Relaxed point defects in KNa3Sb4Be4 (P-3m1)

Each is one defect in a periodic cell, named by the atoms that it adds and removes. Nearby atoms may have rearranged, and its site needn't be the most stable one. Unless it was free, the lattice is the bulk crystal's, which may come from another functional.

One Sb vacancy (Be28K7Na21Sb27, charge +3), relaxed in r2SCAN:
83
Lattice="8.3369 7.2199 0 -2.0842 10.8299 0 0 0 19.3158" pbc="T T T"
Sb 6.323 5.931 2.689
Sb 2.188 6.021 2.674
Sb -0.027 9.54 2.685
Sb 4.123 9.675 2.679
Sb 6.187 13.193 2.677
Sb 2.127 13.307 2.69
Be 4.222 4.826 2.84
Be 2.093 8.405 2.777
Be 4.146 12.025 2.822
Be 6.28 15.576 2.829
Be 0.029 5.368 2.908
Be 5.777 8.125 2.882
Be 0.502 11.736 2.887
Na 2.205 3.688 5.226
Na 6.113 10.917 5.233
Na 6.235 17.912 5.226
Na 4.075 7.198 5.282
Na 0.006 7.331 5.29
Na 2.152 10.781 5.289
Na 4.172 14.436 5.25
Be -0.022 2.427 7.302
Sb -0.011 4.828 7.262
Sb 6.239 8.438 7.282
Sb -0.016 12.049 7.278
Sb 4.159 4.827 7.408
Be 2.062 6.037 7.424
Be 6.232 6.04 7.422
Sb 2.07 8.439 7.441
Be 4.148 9.647 7.438
Be -0.022 9.652 7.432
Sb 4.154 12.051 7.422
Be 2.061 13.258 7.425
Be 6.234 13.257 7.426
Sb 6.238 15.655 7.412
Na 0.002 0.005 9.733
Na 2.077 3.603 9.727
Na 6.276 10.815 9.728
Na 0.016 7.22 9.762
Na 4.166 7.209 9.763
Na 2.092 10.84 9.764
Na 4.177 14.429 9.764
Sb 0.016 2.394 11.933
Sb 6.272 13.223 11.946
Be 0.026 4.795 11.959
Be 4.193 4.795 11.965
Sb 2.101 6.003 11.958
Sb 6.271 6.003 11.952
Be 2.11 8.405 11.97
Be 6.277 8.403 11.959
Sb 0.017 9.617 11.954
Sb 4.187 9.614 11.95
Be 0.026 12.015 11.96
Be 4.195 12.014 11.962
Sb 2.1 13.226 11.95
Be 6.28 15.625 11.963
Na 0.001 0.003 14.229
Na 2.078 3.61 14.23
Na -0.001 7.218 14.227
Na 4.174 7.222 14.226
Na 2.087 10.834 14.223
Na 6.261 10.825 14.229
Na 4.173 14.433 14.221
Be -0.021 2.424 16.496
Sb 4.161 4.823 16.506
Be 2.065 6.033 16.456
Be 6.234 6.032 16.456
Sb 2.074 8.43 16.504
Sb 6.244 8.432 16.55
Be -0.02 9.642 16.458
Be 4.146 9.642 16.455
Sb 4.155 12.042 16.506
Be 2.062 13.255 16.456
Be 6.232 13.251 16.456
Sb 6.243 15.648 16.509
Sb -0.009 4.82 16.554
Sb -0.014 12.042 16.556
K 2.134 3.652 19.117
K 0.003 7.235 19.104
K 4.153 7.219 19.101
K 2.088 10.824 19.098
K 6.188 10.866 19.103
K 4.165 14.444 19.097
K 6.245 17.989 19.116

One Sb vacancy (Be28K7Na21Sb27, charge -1), loosely relaxed in r2SCAN:
83
Lattice="8.3369 7.2199 0 -2.0842 10.8299 0 0 0 19.3158" pbc="T T T"
K 2.077 3.612 0.002
K 8.329 7.216 0.002
Sb -0.009 2.414 2.713
Sb 2.077 6.023 2.717
Sb 6.243 6.023 2.712
Sb -0.007 9.634 2.716
Sb 4.16 9.633 2.71
Sb 2.079 13.241 2.706
Sb 6.246 13.247 2.707
Be 0 4.812 2.771
Be 4.171 4.81 2.766
Be 2.085 8.423 2.769
Be 6.254 8.423 2.772
Be 0.001 12.033 2.77
Be 4.172 12.033 2.764
Be 6.252 15.644 2.769
Na 2.072 3.629 5.033
Na -0.013 7.245 5.041
Na 4.143 7.228 5.04
Na 8.324 7.228 5.033
Na 2.081 10.847 5.038
Na 6.222 10.848 5.035
Na 4.154 14.449 5.042
Be -0.028 2.433 7.333
Sb -0.024 4.841 7.285
Sb 4.149 4.838 7.333
Be 2.055 6.046 7.344
Be 6.225 6.042 7.343
Sb 6.227 8.44 7.284
Be -0.027 9.651 7.34
Be 4.136 9.652 7.345
Sb -0.015 12.052 7.279
Sb 4.14 12.055 7.339
Be 2.055 13.267 7.342
Be 6.219 13.265 7.345
Sb 6.232 15.662 7.333
Sb 2.063 8.444 7.354
Na 2.065 3.586 9.607
Na 6.283 10.781 9.572
Na -2.043 10.856 9.615
Na 0.014 7.167 9.719
Na 4.227 7.195 9.717
Na 2.046 10.863 9.712
Na 4.188 14.423 9.752
Be 1.026 1.824 11.969
Be 0.008 3.962 11.97
Be 4.27 4.904 11.971
Sb 2.025 5.83 11.969
Sb 6.471 6.082 11.969
Be 2.123 8.385 11.968
Be 7.048 8.831 11.97
Sb 4.414 9.542 11.969
Sb -0.013 9.696 11.97
Be 4.077 11.968 11.967
Sb 6.334 12.96 11.974
Sb 1.969 13.305 11.969
Be 6.38 15.484 11.97
Na 0.023 7.163 14.229
Na 4.22 7.189 14.228
Na 2.059 10.855 14.227
Na 4.2 14.407 14.205
Na 2.074 3.579 14.338
Na -2.042 10.842 14.324
Na 6.287 10.769 14.373
Be -0.015 2.405 16.565
Sb 4.164 4.811 16.612
Be 2.07 6.022 16.557
Be 6.239 6.017 16.551
Sb 2.078 8.42 16.596
Be -0.015 9.626 16.555
Be 4.15 9.628 16.554
Sb 4.158 12.03 16.6
Be 2.069 13.241 16.559
Be 6.238 13.238 16.557
Sb 6.248 15.634 16.605
Sb -0.006 4.81 16.658
Sb 6.24 8.413 16.652
Sb 0 12.025 16.657
K -0.009 7.234 19.314
K 4.157 7.217 19.311
K 2.081 10.825 19.31
K 6.24 10.829 19.314
K 4.162 14.443 19.302

One interstitial Sb atom (Be28K7Na21Sb29, charge +1), loosely relaxed in r2SCAN:
85
Lattice="8.3369 7.2199 0 -2.0842 10.8299 0 0 0 19.3158" pbc="T T T"
K 8.057 7.255 -0.001
Sb 0.789 11.53 0.701
Be 4.102 4.832 2.743
Sb 2.023 6.044 2.727
Sb 6.182 6.017 2.744
Sb 6.208 13.281 2.732
Be 6.177 15.665 2.73
Be -0.062 4.853 2.835
Be -0.19 12.131 2.849
Sb 2.055 13.22 2.819
Sb -0.153 2.485 2.88
Be 2.079 8.434 2.863
Be 6.187 8.422 2.864
Sb -0.034 9.647 2.873
Sb 4.144 9.627 2.889
Be 4.176 12.016 2.877
Na 1.966 3.641 5.107
Na -0.033 7.154 5.145
Na 4.131 7.221 5.106
Na 8.246 7.301 5.119
Na 2.04 10.858 5.143
Na 4.206 14.499 5.115
Na 6.205 10.847 5.152
Sb 4.122 4.835 7.321
Sb 2.038 8.446 7.349
Sb 4.121 12.061 7.349
Sb 6.213 15.673 7.339
Be -0.059 2.434 7.399
Sb -0.046 4.836 7.407
Be 2.03 6.046 7.379
Be 6.197 6.048 7.369
Sb 6.203 8.442 7.405
Be -0.051 9.663 7.358
Be 4.115 9.657 7.377
Sb -0.049 12.063 7.371
Be 2.026 13.268 7.35
Be 6.199 13.271 7.383
Na 2.073 3.617 9.665
Na -0.016 7.235 9.663
Na 4.152 7.231 9.665
Na 8.323 7.227 9.667
Na 2.063 10.838 9.663
Na 6.232 10.832 9.68
Na 4.147 14.449 9.66
Be 0.017 4.801 11.934
Be 4.182 4.799 11.933
Sb 2.091 6.009 11.93
Sb 6.262 6.008 11.942
Be 2.1 8.41 11.948
Be 6.269 8.409 11.95
Sb 0.005 9.621 11.946
Be 0.016 12.021 11.945
Sb 2.092 13.232 11.934
Sb 6.261 13.231 11.926
Be 6.269 15.629 11.939
Sb 0.01 2.399 11.964
Sb 4.177 9.618 11.958
Be 4.185 12.019 11.95
Na 2.078 3.625 14.231
Na -0.012 7.229 14.218
Na 4.171 7.155 14.193
Na 2.042 10.86 14.188
Na 6.319 10.852 14.193
Na 4.178 14.466 14.216
Na 8.327 7.218 14.259
Be 4.165 9.643 16.167
Be 2.082 6.033 16.442
Sb 2.082 8.42 16.381
Sb 4.192 12.055 16.355
Be 6.246 13.279 16.441
Be -0.023 2.439 16.526
Sb -0.001 4.847 16.538
Sb 4.164 4.803 16.54
Be 6.227 6.041 16.498
Be -0.006 9.641 16.518
Be 2.086 13.234 16.497
Sb 6.221 8.455 16.567
Sb 6.239 15.673 16.601
Sb -0.008 12.045 16.653
K 3.423 10.105 18.984
K 4.109 14.31 19.249
K 1.961 3.788 19.285
K 4.18 7 19.278
K 0.028 7.406 19.272
K 6.488 10.958 19.303

One interstitial Sb atom (Be28K7Na21Sb29, charge +3), relaxed in r2SCAN:
85
Lattice="8.3369 7.2199 0 -2.0842 10.8299 0 0 0 19.3158" pbc="T T T"
Sb -0.001 12.044 1.622
Sb 6.234 5.974 2.61
Sb 2.061 6.061 2.63
Sb 4.229 9.625 2.643
Sb 6.247 13.235 2.715
Be 4.13 4.848 2.779
Be 0.009 4.852 2.797
Be 2.169 8.439 2.767
Be 6.251 8.354 2.762
Be 4.214 11.992 2.815
Be 6.227 15.627 2.815
Sb -0.057 2.434 3.079
Sb 0.025 9.613 3.108
Sb 2.105 13.243 3.112
Be 0.016 12.027 4.271
Na 4.163 7.22 5.107
Na 2.056 4.022 5.158
Na 7.98 7.04 5.157
Na -0.017 7.083 5.207
Na 2.431 10.625 5.17
Na 6.141 10.915 5.21
Na 4.298 14.495 5.207
Sb -0.015 12.047 6.823
Be -0.038 2.42 7.272
Be -0.005 9.626 7.251
Be 2.078 13.26 7.256
Sb -0.013 4.811 7.401
Sb 4.159 4.823 7.355
Be 2.067 6.034 7.441
Be 6.233 6.023 7.434
Sb 2.078 8.429 7.367
Sb 6.237 8.426 7.37
Be 4.159 9.636 7.445
Sb 4.151 12.048 7.396
Sb 6.259 15.652 7.383
Be 6.239 13.249 7.467
Na 2.098 3.637 9.703
Na 0.015 7.225 9.712
Na 4.173 7.211 9.721
Na 2.128 10.792 9.714
Na 6.271 10.805 9.718
Na 4.167 14.431 9.715
Na 6.23 18.028 9.697
Sb 0.023 2.388 11.881
Be 0.027 4.791 11.915
Be 4.192 4.79 11.918
Sb 2.102 6.001 11.909
Sb 6.271 5.996 11.903
Be 2.113 8.402 11.92
Be 6.28 8.396 11.921
Sb 0.018 9.616 11.874
Sb 4.189 9.612 11.917
Be 0.026 12.012 11.891
Be 4.198 12.01 11.915
Sb 2.1 13.218 11.88
Sb 6.273 13.22 11.901
Be 6.279 15.619 11.909
Na 2.086 3.59 14.187
Na -0.004 7.225 14.171
Na 4.168 7.212 14.167
Na -2.073 10.831 14.188
Na 2.079 10.841 14.186
Na 6.259 10.833 14.173
Na 4.175 14.425 14.178
Be -0.023 2.427 16.441
Sb -0.02 4.83 16.449
Sb 4.169 4.824 16.441
Be 2.064 6.033 16.369
Be 6.23 6.034 16.371
Sb 2.067 8.42 16.444
Sb 6.231 8.44 16.438
Be -0.025 9.64 16.449
Be 4.146 9.64 16.371
Be 2.07 13.252 16.449
Be 6.232 13.254 16.399
Sb 4.168 12.042 16.459
Sb 6.235 15.643 16.462
Sb -0.009 12.042 16.576
K 2.075 3.888 18.989
K 8.089 7.115 18.988
K 2.307 10.701 19
K 4.168 7.225 19.115
K 6.304 10.842 19.144
K 4.135 14.391 19.147
K -0.045 7.281 19.151

One interstitial Sb atom (Be28K7Na21Sb29, charge -1), loosely relaxed in r2SCAN:
85
Lattice="8.3369 7.2199 0 -2.0842 10.8299 0 0 0 19.3158" pbc="T T T"
K -0.119 7.287 0.04
K 2.194 3.721 0.055
K 6.292 10.71 0.053
Sb 6.258 6.044 1.403
Sb 0.004 2.41 2.728
Be 4.359 4.946 2.719
Sb 2.103 6.057 2.709
Be 6.257 8.217 2.728
Be 2.022 8.455 2.734
Sb 4.15 9.589 2.707
Sb -0.057 9.677 2.714
Be 4.2 11.985 2.739
Sb 2.143 13.265 2.701
Sb 6.249 13.258 2.712
Be 6.081 15.748 2.716
Be 0.018 4.828 2.76
Be 0.048 12.09 2.752
Sb 6.229 6.03 4.124
Na 2.157 3.694 4.983
Na -0.065 7.273 4.991
Na 2.09 10.849 4.997
Na 6.276 10.762 4.988
Na 3.799 7.431 5.095
Na -1.774 11.057 5.116
Na 4.203 14.052 5.09
Be 6.272 6.046 7.291
Be 0.014 2.448 7.394
Sb 0.023 4.838 7.37
Sb 4.182 4.838 7.423
Be 2.092 6.046 7.404
Sb 6.281 8.458 7.427
Be 4.185 9.645 7.422
Be 0.003 9.662 7.423
Sb 4.194 12.039 7.448
Sb 0.037 12.07 7.435
Be 2.107 13.277 7.412
Be 6.274 13.265 7.403
Sb 6.286 15.658 7.437
Sb 2.089 8.454 7.457
Na 2.122 3.645 9.663
Na 0.024 7.219 9.671
Na 4.229 7.219 9.662
Na -2.056 10.84 9.66
Na 2.12 10.847 9.692
Na 6.321 10.837 9.666
Na 4.214 14.466 9.66
Sb 0.067 2.403 11.981
Be 0.073 4.803 11.97
Be 4.239 4.804 11.963
Sb 2.147 6.015 11.98
Sb 6.317 6.011 11.973
Be 2.155 8.414 11.966
Be 6.327 8.414 11.963
Sb 0.062 9.624 11.973
Sb 4.234 9.618 11.969
Be 0.074 12.025 11.968
Be 4.242 12.02 11.963
Sb 2.152 13.235 11.972
Sb 6.317 13.23 11.979
Be 6.326 15.632 11.962
Na 2.131 10.844 14.225
Na 2.121 3.653 14.264
Na 0.019 7.22 14.264
Na 4.225 7.206 14.271
Na -2.068 10.832 14.27
Na 6.306 10.825 14.267
Na 4.22 14.465 14.267
Be -0.004 9.664 16.449
Be 0.018 2.441 16.493
Be 2.085 6.043 16.493
Sb 2.075 8.452 16.466
Be 4.177 9.635 16.455
Sb 4.197 12.022 16.477
Sb 0.045 12.072 16.469
Be 2.112 13.271 16.453
Be 6.269 13.258 16.494
Sb 0.018 4.831 16.605
Sb 4.187 4.836 16.558
Be 6.264 6.045 16.573
Sb 6.278 8.444 16.56
Sb 6.27 15.659 16.558
K 3.846 7.409 19.166
K -1.761 11.061 19.171
K 4.193 14.094 19.17
K 2.082 10.846 19.308

One interstitial Sb atom (Be28K7Na21Sb29, charge -3), relaxed in r2SCAN:
85
Lattice="8.3369 7.2199 0 -2.0842 10.8299 0 0 0 19.3158" pbc="T T T"
K 4.177 7.216 0.019
K 2.06 4.106 0.125
K 7.926 6.938 0.13
K 2.527 10.599 0.127
Be 0.023 12.015 1.852
Sb 0.039 2.384 2.685
Sb 0.01 9.644 2.693
Sb 2.074 13.212 2.694
Be 0.007 4.781 2.796
Be 4.177 4.771 2.826
Be 2.086 8.428 2.827
Be 6.3 8.414 2.83
Be 4.18 12.032 2.791
Sb 6.263 13.229 2.754
Be 6.287 15.625 2.791
Sb 2.085 6.034 2.874
Sb 6.239 5.989 2.865
Sb 4.208 9.608 2.856
Na 2.076 3.517 4.972
Na -0.007 7.271 5.028
Na 6.289 10.817 5.028
Na -1.997 10.866 4.963
Na 2.004 10.886 4.966
Na 4.138 14.396 5.024
Na 4.163 7.212 5.076
Be -0.032 2.432 7.378
Sb -0.02 4.831 7.358
Sb 4.144 4.827 7.368
Be 2.053 6.039 7.369
Be 6.225 6.038 7.364
Sb 2.063 8.444 7.365
Sb 6.234 8.436 7.363
Be -0.029 9.65 7.373
Be 4.14 9.651 7.366
Sb 4.146 12.048 7.351
Sb -0.023 12.053 7.362
Be 2.057 13.259 7.378
Be 6.223 13.261 7.364
Sb 6.232 15.663 7.352
Na 4.167 7.217 9.697
Na -0.018 7.251 9.712
Na 6.275 10.832 9.71
Na 2.032 10.865 9.749
Na 4.155 14.421 9.714
Na 2.078 3.558 9.754
Na -2.039 10.867 9.756
Sb 0.005 2.407 11.946
Sb 2.091 6.019 11.928
Sb 6.25 6.01 11.942
Sb 0.007 9.619 11.941
Sb 4.18 9.617 11.927
Sb 2.097 13.229 11.927
Be 0 4.794 11.972
Be 4.19 4.78 11.976
Be 2.079 8.416 11.965
Be 6.279 8.43 11.971
Be 4.182 12.035 11.969
Sb 6.257 13.232 11.971
Be 6.283 15.625 11.985
Be 0.018 12.023 12.635
Na 2.052 3.989 14.285
Na 8.036 7.006 14.283
Na 2.426 10.669 14.272
Na 4.166 7.209 14.395
Na -0.007 7.339 14.387
Na 6.357 10.78 14.382
Na 4.076 14.369 14.385
Sb 0.006 12.038 15.177
Sb 0.016 4.798 16.639
Sb 4.093 4.777 16.642
Be 6.19 5.969 16.605
Be 2.051 6.107 16.611
Sb 6.332 8.38 16.646
Sb 2.092 8.512 16.639
Be 4.246 9.613 16.611
Sb 4.141 12.019 16.638
Be 6.245 13.241 16.611
Sb 6.259 15.671 16.636
Be 0.326 2.23 16.715
Be -0.015 10.012 16.713
Be 1.753 13.052 16.72
Sb 0 12.031 18.354
K -0.028 7.376 19.268
K 6.409 10.769 19.27
K 4.054 14.328 19.261

One interstitial Sb atom (Be28K7Na21Sb29, charge +2, atomic moments summing to 0.4 μB), loosely relaxed in r2SCAN:
85
Lattice="8.3369 7.2199 0 -2.0842 10.8299 0 0 0 19.3158" pbc="T T T"
Sb 0.275 11.905 1.483
Sb 6.194 6.012 2.642
Sb 2.021 6.061 2.649
Sb 4.174 9.652 2.646
Sb 6.223 13.257 2.679
Be -0.036 4.819 2.83
Be 4.096 4.86 2.793
Be 2.109 8.449 2.794
Be 6.237 8.416 2.816
Be 4.173 12.032 2.839
Be 6.192 15.655 2.799
Sb -0.048 2.424 3.101
Sb -0.026 9.642 3.13
Sb 2.06 13.269 3.159
Be -0.087 12.08 4.182
Na 2.01 4.008 5.145
Na 7.953 7.072 5.143
Na 4.16 7.24 5.083
Na 2.381 10.658 5.149
Na -0.033 7.076 5.171
Na 6.156 10.885 5.15
Na 4.305 14.497 5.166
Sb -0.022 12.044 6.846
Be -0.013 9.632 7.248
Be 2.069 13.253 7.241
Be -0.038 2.418 7.277
Sb 4.157 4.819 7.349
Sb -0.014 4.813 7.426
Be 2.066 6.034 7.437
Be 6.227 6.023 7.433
Sb 2.071 8.429 7.366
Sb 6.23 8.425 7.407
Be 4.154 9.636 7.429
Sb 4.154 12.046 7.377
Sb 6.254 15.652 7.387
Be 6.238 13.249 7.456
Na 2.102 3.617 9.661
Na 0.017 7.221 9.696
Na 4.174 7.209 9.707
Na 2.115 10.802 9.67
Na 6.267 10.807 9.706
Na 4.168 14.427 9.684
Na 6.25 18.039 9.664
Sb 0.028 2.387 11.89
Be 0.032 4.789 11.909
Be 4.198 4.789 11.911
Sb 2.107 5.997 11.912
Sb 6.277 5.997 11.905
Be 2.116 8.4 11.92
Be 6.284 8.398 11.918
Sb 0.022 9.615 11.88
Sb 4.191 9.611 11.92
Be 0.031 12.011 11.894
Be 4.2 12.009 11.911
Sb 2.103 13.218 11.878
Sb 6.275 13.22 11.903
Be 6.283 15.62 11.905
Na 2.091 3.591 14.202
Na 0.003 7.219 14.178
Na 4.181 7.192 14.17
Na -2.063 10.832 14.207
Na 2.072 10.849 14.178
Na 6.28 10.833 14.172
Na 4.18 14.43 14.18
Be 4.166 9.634 16.322
Be -0.006 2.421 16.45
Be 2.075 6.02 16.387
Be 6.238 6.032 16.409
Sb 2.081 8.405 16.397
Be -0.012 9.635 16.446
Sb 4.194 12.045 16.409
Be 2.084 13.243 16.446
Be 6.249 13.26 16.408
Sb -0.009 4.826 16.47
Sb 4.177 4.815 16.472
Sb 6.244 8.437 16.462
Sb 6.243 15.647 16.499
Sb 0.007 12.034 16.554
K 2.49 10.594 18.91
K 2.03 3.857 19.074
K 8.112 7.159 19.088
K 4.16 7.212 19.164
K -0.04 7.316 19.204
K 6.334 10.839 19.205
K 4.103 14.373 19.202

One interstitial Sb atom (Be28K7Na21Sb29, charge -2, atomic moments summing to 0.3 μB), relaxed in r2SCAN:
85
Lattice="8.3369 7.2199 0 -2.0842 10.8299 0 0 0 19.3158" pbc="T T T"
K 4.184 7.216 0.009
K 2.072 3.975 0.148
K 8.041 6.999 0.152
K 2.429 10.655 0.154
Be 0.015 12.02 2.608
Sb 6.258 13.233 2.732
Sb 0.004 2.407 2.767
Be 0.008 4.805 2.836
Sb 0.002 9.615 2.776
Be 4.19 12.025 2.838
Sb 2.097 13.232 2.771
Be 6.265 15.622 2.836
Be 4.169 4.792 2.869
Sb 2.082 6.043 2.851
Sb 6.237 5.992 2.851
Be 2.098 8.431 2.876
Be 6.281 8.404 2.875
Sb 4.202 9.614 2.856
Na 0.03 0.026 5.046
Na 2.065 3.582 5.045
Na -0.02 7.243 5.068
Na 4.157 7.219 5.099
Na 6.255 10.841 5.068
Na 2.044 10.864 5.05
Na 4.157 14.417 5.065
Be -0.038 2.438 7.39
Sb -0.027 4.839 7.366
Sb 4.138 4.836 7.372
Be 2.047 6.047 7.384
Be 6.217 6.047 7.38
Sb 2.055 8.45 7.372
Sb 6.226 8.445 7.37
Be -0.038 9.656 7.386
Be 4.132 9.657 7.384
Sb -0.029 12.06 7.369
Sb 4.14 12.056 7.363
Be 2.05 13.268 7.389
Be 6.216 13.267 7.378
Sb 6.222 15.668 7.362
Na 0.036 0.031 9.725
Na 2.08 3.57 9.723
Na -0.031 7.234 9.699
Na 4.162 7.218 9.674
Na 6.264 10.849 9.698
Na 2.032 10.865 9.721
Na 4.166 14.426 9.702
Sb -0.004 2.408 11.92
Be 4.183 4.783 11.947
Sb 2.089 6.02 11.908
Sb 6.247 6.004 11.918
Be 2.086 8.415 11.932
Be 6.276 8.419 11.938
Sb 0.003 9.604 11.92
Sb 4.184 9.615 11.899
Be 4.185 12.029 11.946
Sb 2.102 13.232 11.912
Be 0.003 4.795 11.952
Sb 6.257 13.229 11.971
Be 6.273 15.62 11.963
Be 0.013 12.018 12.345
Na 2.455 10.634 14.244
Na 2.069 4.004 14.264
Na 8.018 6.995 14.258
Na 4.172 7.207 14.369
Na 0.001 7.322 14.365
Na 6.351 10.788 14.357
Na 4.094 14.366 14.367
Sb 0.018 12.03 15.119
Be 0.248 2.275 16.606
Sb 0.024 4.796 16.628
Sb 4.113 4.781 16.627
Be 6.211 5.968 16.596
Be 2.065 6.087 16.601
Sb 6.331 8.377 16.633
Sb 2.11 8.49 16.63
Be 4.249 9.607 16.599
Be 0.001 9.908 16.595
Sb 4.159 12.007 16.622
Be 1.849 13.086 16.603
Be 6.254 13.233 16.574
Sb 6.267 15.656 16.616
Sb 0.013 12.02 18.02
K -0.014 7.367 19.263
K 6.4 10.769 19.267
K 4.065 14.334 19.254

One interstitial K atom (Be28K8Na21Sb28, charge +1), relaxed in r2SCAN:
85
Lattice="8.3369 7.2199 0 -2.0842 10.8299 0 0 0 19.3158" pbc="T T T"
K 4.17 7.212 0.017
K 0.024 12.027 0.263
Sb 6.264 13.231 2.695
Sb 0.024 2.399 2.762
Be 0.016 4.81 2.825
Sb 2.082 6.046 2.806
Sb 6.238 5.987 2.803
Sb 0.007 9.629 2.774
Sb 4.218 9.611 2.816
Be 4.2 12.017 2.827
Sb 2.089 13.222 2.772
Be 6.264 15.623 2.826
Be 4.162 4.797 2.852
Be 2.116 8.434 2.862
Be 6.29 8.39 2.857
Be 0.021 12.019 3.147
Na 2.066 3.676 5.113
Na -0.013 7.229 5.094
Na 4.161 7.211 5.114
Na 8.288 7.192 5.109
Na 2.141 10.822 5.114
Na 6.256 10.847 5.093
Na 4.174 14.427 5.086
Sb -0.015 12.051 7.301
Be -0.026 2.428 7.357
Sb -0.019 4.83 7.366
Sb 4.151 4.83 7.369
Be 2.058 6.04 7.38
Be 6.227 6.037 7.373
Sb 2.068 8.44 7.367
Sb 6.235 8.438 7.363
Be -0.025 9.649 7.353
Be 4.144 9.649 7.376
Sb 4.152 12.05 7.361
Be 2.061 13.261 7.356
Be 6.227 13.259 7.375
Sb 6.236 15.657 7.356
Na 0.002 0.001 9.647
Na 2.081 3.602 9.655
Na -0.002 7.227 9.658
Na 4.172 7.218 9.659
Na 2.079 10.834 9.654
Na 6.257 10.823 9.657
Na 4.171 14.439 9.656
Sb 0.016 2.392 11.937
Be 0.025 4.792 11.937
Be 4.195 4.788 11.937
Sb 2.104 6.001 11.949
Sb 6.27 5.997 11.947
Be 2.109 8.401 11.937
Be 6.279 8.4 11.938
Sb 0.018 9.612 11.934
Sb 4.187 9.609 11.948
Be 0.024 12.012 11.94
Be 4.195 12.011 11.933
Sb 2.103 13.22 11.933
Sb 6.27 13.221 11.941
Be 6.28 15.62 11.935
Na 2.082 3.631 14.189
Na 0 7.225 14.217
Na 4.168 7.208 14.212
Na 2.11 10.823 14.19
Na 6.255 10.831 14.217
Na 4.175 14.419 14.218
Na 6.232 18.028 14.19
Sb -0.013 12.039 16.335
Be -0.017 2.425 16.475
Sb -0.016 4.829 16.541
Be 2.061 6.04 16.458
Be 6.223 6.031 16.459
Be -0.03 9.644 16.477
Be 4.152 9.637 16.455
Be 2.06 13.247 16.483
Be 6.23 13.254 16.511
Sb 4.16 4.82 16.559
Sb 2.069 8.428 16.558
Sb 6.236 8.437 16.557
Sb 4.161 12.038 16.554
Sb 6.232 15.647 16.551
K 2.052 4.181 19.263
K 7.847 6.94 19.268
K -0.062 7.321 19.309
K 2.601 10.54 19.282
K 6.362 10.834 19.308
K 4.116 14.35 19.312

One interstitial Be atom (Be29K7Na21Sb28, charge +1, atomic moments summing to 0.3 μB), loosely relaxed in r2SCAN:
85
Lattice="8.3369 7.2199 0 -2.0842 10.8299 0 0 0 19.3158" pbc="T T T"
Sb -0.03 2.442 2.682
Be 4.123 4.763 2.733
Sb 2.096 6.014 2.703
Sb 6.218 6.013 2.676
Be 2.158 8.387 2.718
Sb 0.062 9.598 2.673
Sb 4.192 9.64 2.7
Be -2.054 10.808 2.741
Sb 2.067 13.202 2.71
Sb 6.24 13.268 2.711
Be -0.006 4.88 2.756
Be 6.25 8.416 2.775
Be -0.018 12.009 2.774
Be 4.174 12.032 2.763
Be 6.273 15.667 2.778
Na 2.119 3.654 5.131
Na 0.022 7.226 5.129
Na 4.111 7.235 5.129
Na 2.099 10.833 5.132
Na 6.2 10.856 5.139
Na 4.15 14.42 5.138
Na 8.335 7.222 5.472
Be -0.02 2.432 7.432
Sb -0.007 4.827 7.377
Sb 4.161 4.832 7.39
Be 2.067 6.037 7.408
Be 6.233 6.033 7.439
Sb 2.074 8.434 7.395
Sb 6.23 8.441 7.418
Be -0.01 9.645 7.439
Be 4.141 9.649 7.415
Sb 4.156 12.047 7.392
Sb 0.002 12.058 7.418
Be 6.236 13.247 7.411
Be 2.073 13.266 7.413
Sb 6.247 15.642 7.424
Na 2.089 3.621 9.709
Na 0.016 7.214 9.706
Na 4.165 7.21 9.709
Na -2.079 10.828 9.719
Na 2.093 10.828 9.71
Na 6.258 10.829 9.709
Na 4.172 14.434 9.71
Sb 0.019 2.393 11.965
Be 0.027 4.791 11.964
Be 4.197 4.79 11.964
Sb 2.105 6.001 11.968
Sb 6.272 5.999 11.964
Be 2.111 8.402 11.963
Be 6.279 8.4 11.963
Sb 0.021 9.613 11.964
Sb 4.187 9.61 11.958
Be 0.027 12.013 11.964
Be 4.197 12.011 11.957
Sb 2.105 13.221 11.959
Sb 6.274 13.221 11.958
Be 6.282 15.622 11.963
Na 2.088 3.619 14.238
Na 0.016 7.214 14.236
Na 4.165 7.209 14.236
Na -2.08 10.827 14.231
Na 2.098 10.835 14.232
Na 6.245 10.827 14.232
Na 4.177 14.427 14.233
Be -0.01 2.418 16.449
Be 6.236 6.028 16.449
Sb -0.002 4.812 16.539
Sb 4.166 4.82 16.541
Be 2.071 6.027 16.476
Sb 2.076 8.426 16.531
Sb 6.24 8.434 16.496
Be -0.012 9.632 16.451
Be 4.147 9.638 16.465
Sb 0.01 12.038 16.499
Sb 4.163 12.035 16.535
Be 6.241 13.239 16.468
Be 2.078 13.254 16.469
Sb 6.246 15.633 16.499
K 8.327 7.225 18.977
K 2.1 3.61 19.235
K 0.001 7.215 19.232
K 4.138 7.244 19.233
K 2.09 10.824 19.23
K 6.233 10.84 19.217
K 4.159 14.438 19.232
